Relaxed crystal structures

SrSi2O5 (C2/c), relaxed in r2SCAN:
{"group": "C2/c", "cell": {"a": 22.606, "b": 4.569, "c": 13.089, "beta": 96}, "sites": [["Sr", "4a", 0, 0, 0], ["Sr", "8f", 0.1586, 0.4185, 0.4304], ["Si", "8f", 0.067, 0.1133, 0.7709], ["Si", "8f", 0.1044, 0.4125, 0.1449], ["Si", "8f", 0.2422, 0.3504, 0.176], ["O", "4e", 0, 0.7532, 0.25], ["O", "8f", 0.0694, 0.4553, 0.5451], ["O", "8f", 0.0733, 0.1048, 0.1731], ["O", "8f", 0.0817, 0.0214, 0.381], ["O", "8f", 0.1102, 0.3941, 0.7517], ["O", "8f", 0.1732, 0.355, 0.121], ["O", "8f", 0.2146, 0.042, 0.903], ["O", "8f", 0.2426, 0.4882, 0.7886]]}

BaGe2O5 (C2/c), relaxed in r2SCAN:
{"group": "C2/c", "cell": {"a": 23.911, "b": 4.739, "c": 14.235, "beta": 96.39}, "sites": [["Ba", "4a", 0, 0, 0], ["Ba", "8f", 0.1602, 0.4259, 0.4331], ["Ge", "8f", 0.0662, 0.1107, 0.7727], ["Ge", "8f", 0.1035, 0.4178, 0.1466], ["Ge", "8f", 0.242, 0.3454, 0.1771], ["O", "4e", 0, 0.7222, 0.25], ["O", "8f", 0.0692, 0.4539, 0.5446], ["O", "8f", 0.0681, 0.1041, 0.1717], ["O", "8f", 0.0821, 0.0234, 0.3825], ["O", "8f", 0.1134, 0.3918, 0.7543], ["O", "8f", 0.1723, 0.3415, 0.1191], ["O", "8f", 0.2149, 0.0501, 0.9032], ["O", "8f", 0.2427, 0.5134, 0.7925]]}

RaSi2O5 (C2/c), relaxed in r2SCAN:
{"group": "C2/c", "cell": {"a": 23.525, "b": 4.71, "c": 13.965, "beta": 97.71}, "sites": [["Ra", "4a", 0, 0, 0], ["Ra", "8f", 0.1645, 0.464, 0.4362], ["Si", "8f", 0.0661, 0.1023, 0.7703], ["Si", "8f", 0.1021, 0.413, 0.1529], ["Si", "8f", 0.2358, 0.3849, 0.1815], ["O", "4e", 0, 0.7815, 0.25], ["O", "8f", 0.0715, 0.4726, 0.5528], ["O", "8f", 0.0693, 0.128, 0.1833], ["O", "8f", 0.087, 0.0032, 0.3765], ["O", "8f", 0.1061, 0.3729, 0.7458], ["O", "8f", 0.1681, 0.3214, 0.1422], ["O", "8f", 0.2332, 0.0026, 0.9048], ["O", "8f", 0.2363, 0.4177, 0.778]]}

SrGe2O5 (C2/c), relaxed in r2SCAN:
{"group": "C2/c", "cell": {"a": 23.289, "b": 4.626, "c": 13.719, "beta": 95.26}, "sites": [["Sr", "4a", 0, 0, 0], ["Sr", "8f", 0.1551, 0.4032, 0.4277], ["Ge", "8f", 0.0666, 0.1193, 0.7722], ["Ge", "8f", 0.1055, 0.4146, 0.1407], ["Ge", "8f", 0.2461, 0.3398, 0.174], ["O", "4e", 0, 0.7018, 0.25], ["O", "8f", 0.0684, 0.4557, 0.5376], ["O", "8f", 0.0725, 0.0805, 0.1634], ["O", "8f", 0.0767, 0.0399, 0.3829], ["O", "8f", 0.1147, 0.4121, 0.7567], ["O", "8f", 0.1771, 0.3788, 0.108], ["O", "8f", 0.2028, 0.0708, 0.901], ["O", "8f", 0.2458, 0.5352, 0.7968]]}
